Relaxed point defects in Ag3In2P3O12 (C2/c)

Each is one defect in a periodic cell, named by the atoms that it adds and removes. Nearby atoms may have rearranged, and its site needn't be the most stable one. Unless it was free, the lattice is the bulk crystal's, which may come from another functional.

Si in place of one P atom (Ag12In8O48P11Si, charge -1), loosely relaxed in r2SCAN+rVV10:
80
Lattice="3.6574 -6.3899 6.0649 3.6574 6.3899 6.0649 -8.8966 -6.3899 6.0071" pbc="T T T"
Ag -0.654 -0.273 1.508
O 1.04 2.09 2.536
O -0.548 -2.47 2.819
O 0.422 0.035 3.848
P 1.313 1.308 3.834
In 1.12 -1.995 3.97
O 1.491 -4.196 4.054
Ag -1.96 -3.623 4.433
Ag -1.938 -0.079 4.483
O -5.439 -4.198 5.015
O 0.86 2.194 5.023
P 1.038 -5.083 5.242
O -0.251 -2.105 5.603
Ag -2.603 -6.363 6.015
Ag 3.585 0.082 6.076
O -3.382 -2.536 6.299
O 2.896 3.924 6.266
O 1.309 -4.3 6.541
O -7.117 -6.411 6.812
P 0.01 -1.301 6.886
O -0.896 -0.036 6.857
O -4.769 -7.29 6.999
In -6.464 -4.393 6.959
O 1.463 -0.914 7.011
In -0.162 1.982 6.991
O -2.054 -4.366 7.371
O 4.286 1.954 7.363
P -3.273 -3.439 7.545
Ag 3.003 -2.736 7.569
Si 3.003 2.944 7.574
O -4.494 -4.366 7.715
O 1.719 1.954 7.779
O -1.78 -7.29 8.087
In -0.084 -4.391 8.127
O -0.445 -2.183 8.085
O 4.541 -0.916 8.133
P -0.328 -7.684 8.227
O 0.567 -6.411 8.272
O -1.575 2.06 8.593
O -3.167 -2.54 8.794
Ag -3.946 -6.364 9.073
Ag 2.421 0.083 9.066
O 1.595 -3.838 9.35
O -0.083 -8.484 9.523
O -6.127 -5.472 9.947
O -2.226 0.019 9.889
P -1.322 1.29 9.901
In -1.474 -1.987 10.004
O -1.106 -4.199 10.072
O 0.122 0.882 10.054
O -3.373 -8.404 10.372
O 2.916 -1.991 10.403
P -4.598 -9.325 10.557
P 1.708 -2.936 10.593
Ag -4.61 -0.078 10.604
O -5.806 -8.38 10.749
Ag -4.588 -3.624 10.657
O 0.485 -2.013 10.781
O -3.01 -5.509 11.099
In -1.416 -8.374 11.151
In 4.886 -1.996 11.175
O 3.238 0.917 11.204
O -0.661 -6.371 11.266
P -1.565 -5.101 11.251
O 5.584 0.034 11.293
O -2.808 -2.095 11.63
O -4.484 -10.232 11.797
O 1.821 -3.841 11.836
O -1.314 -4.329 12.559
P -2.565 -1.294 12.925
O -2.447 -8.574 13.068
O 3.804 -2.17 13.107
Ag 0.383 -6.363 13.612
Ag 0.384 -2.781 13.607
O -3.039 -2.169 14.11
In -2.729 -4.408 14.156
P -2.902 -7.691 14.267
O -1.996 -6.427 14.296
O -1.053 -3.837 15.377
O -2.639 -8.496 15.548

Si in place of one P atom (Ag12In8O48P11Si, charge +1), loosely relaxed in r2SCAN+rVV10:
80
Lattice="3.6574 -6.3899 6.0649 3.6574 6.3899 6.0649 -8.8966 -6.3899 6.0071" pbc="T T T"
Ag -0.648 -0.329 1.512
O 1.145 2.095 2.572
O -0.551 -2.479 2.809
O 0.503 0.042 3.858
P 1.364 1.331 3.888
O 1.533 -4.165 4.05
In 1.153 -1.984 3.958
Ag -1.942 -3.403 4.445
Ag -1.918 0.025 4.495
O -5.466 -4.185 5.009
O 0.836 2.223 5.04
P 1.009 -5.061 5.198
O -0.154 -2.083 5.613
Ag -2.618 -6.358 6.016
Ag 3.663 0.046 6.079
O -3.354 -2.587 6.29
O 2.922 3.887 6.262
O 1.238 -4.31 6.521
O -7.085 -6.414 6.825
In -6.448 -4.395 6.937
P 0.045 -1.306 6.918
O -0.836 -0.03 6.859
In -0.153 1.993 6.988
O -4.746 -7.336 7.109
O 1.511 -0.96 7.152
O -2.049 -4.425 7.372
O 4.278 1.893 7.363
P -3.265 -3.488 7.543
Ag 3.01 -2.867 7.565
Si 3.011 2.902 7.578
O -4.481 -4.424 7.712
O 1.728 1.917 7.817
O -1.781 -7.33 7.98
O 4.513 -0.976 8.008
In -0.082 -4.394 8.147
O -0.48 -2.2 8.073
P -0.321 -7.691 8.209
O 0.556 -6.412 8.285
O -1.531 2.058 8.598
O -3.174 -2.593 8.798
Ag -3.914 -6.367 9.066
Ag 2.364 0.063 9.073
O 1.612 -3.801 9.345
O -0.125 -8.482 9.514
O -2.199 0.022 9.879
P -1.308 1.301 9.918
In -1.466 -1.979 9.985
O -6.063 -5.399 10.118
O -1.061 -4.174 10.077
O 0.147 0.929 10.133
O -3.362 -8.358 10.374
O 2.908 -1.932 10.397
P -4.581 -9.29 10.562
Ag -4.584 -3.406 10.637
P 1.71 -2.895 10.59
Ag -4.621 -0.038 10.603
O -5.779 -8.324 10.761
O 0.491 -1.964 10.777
O -3.045 -5.421 10.992
O 3.195 0.995 11.049
In -1.408 -8.381 11.167
P -1.583 -5.078 11.224
In 4.87 -1.987 11.188
O -0.711 -6.367 11.262
O 5.526 0.038 11.282
O -2.752 -2.08 11.637
O -4.482 -10.199 11.804
O 1.823 -3.799 11.833
O -1.362 -4.328 12.547
P -2.551 -1.304 12.95
O -2.393 -8.597 13.078
O 3.866 -2.185 13.121
Ag 0.387 -6.38 13.599
Ag 0.392 -2.875 13.609
O -3.077 -2.195 14.099
P -2.914 -7.701 14.233
In -2.724 -4.404 14.169
O -2.039 -6.422 14.277
O -1.042 -3.795 15.379
O -2.699 -8.464 15.547

Si in place of one P atom (Ag12In8O48P11Si, atomic moments summing to 1 μB), loosely relaxed in r2SCAN+rVV10:
80
Lattice="3.6574 -6.3899 6.0649 3.6574 6.3899 6.0649 -8.8966 -6.3899 6.0071" pbc="T T T"
Ag -0.648 -0.277 1.514
O 1.124 2.085 2.564
O -0.535 -2.467 2.815
O 0.481 0.037 3.862
P 1.355 1.318 3.877
O 1.52 -4.18 4.049
In 1.14 -1.993 3.964
Ag -1.958 -3.52 4.442
Ag -1.915 -0.019 4.489
O -5.445 -4.189 5.012
O 0.85 2.209 5.038
P 1.021 -5.073 5.21
O -0.179 -2.088 5.617
Ag -2.611 -6.35 6.012
Ag 3.645 0.059 6.084
O -3.367 -2.549 6.294
O 2.903 3.914 6.266
O 1.258 -4.313 6.527
O -7.094 -6.409 6.816
In -6.447 -4.39 6.944
P 0.043 -1.299 6.911
O -0.848 -0.027 6.862
In -0.149 1.995 6.997
O -4.749 -7.296 7.073
O 1.503 -0.933 7.105
O -2.049 -4.384 7.367
O 4.284 1.931 7.359
P -3.265 -3.449 7.543
Ag 3.013 -2.832 7.572
Si 3.011 2.936 7.577
O -4.481 -4.384 7.716
O 1.733 1.941 7.804
O -1.783 -7.295 8.02
O 4.521 -0.94 8.043
In -0.086 -4.387 8.142
O -0.452 -2.186 8.087
P -0.328 -7.682 8.215
O 0.56 -6.408 8.284
O -1.556 2.053 8.593
O -3.164 -2.551 8.793
Ag -3.917 -6.358 9.067
Ag 2.383 0.066 9.069
O 1.605 -3.826 9.349
O -0.118 -8.485 9.51
O -2.219 0.023 9.888
P -1.317 1.293 9.909
In -1.466 -1.978 9.991
O -6.078 -5.439 10.072
O -1.085 -4.181 10.072
O 0.133 0.895 10.09
O -3.366 -8.378 10.375
O 2.915 -1.965 10.394
P -4.585 -9.307 10.561
Ag -4.575 -3.506 10.648
P 1.711 -2.918 10.591
Ag -4.623 -0.065 10.608
O -5.788 -8.352 10.762
O 0.491 -1.991 10.785
O -3.028 -5.465 11.038
O 3.213 0.955 11.097
In -1.407 -8.374 11.161
P -1.573 -5.089 11.232
In 4.882 -1.993 11.184
O -0.683 -6.366 11.255
O 5.549 0.034 11.284
O -2.755 -2.085 11.642
O -4.479 -10.218 11.8
O 1.831 -3.822 11.834
O -1.335 -4.334 12.55
P -2.547 -1.292 12.944
O -2.42 -8.581 13.067
O 3.831 -2.17 13.108
Ag 0.391 -6.349 13.597
Ag 0.391 -2.828 13.604
O -3.048 -2.176 14.11
P -2.913 -7.69 14.24
In -2.724 -4.398 14.159
O -2.024 -6.418 14.28
O -1.045 -3.812 15.378
O -2.684 -8.469 15.541
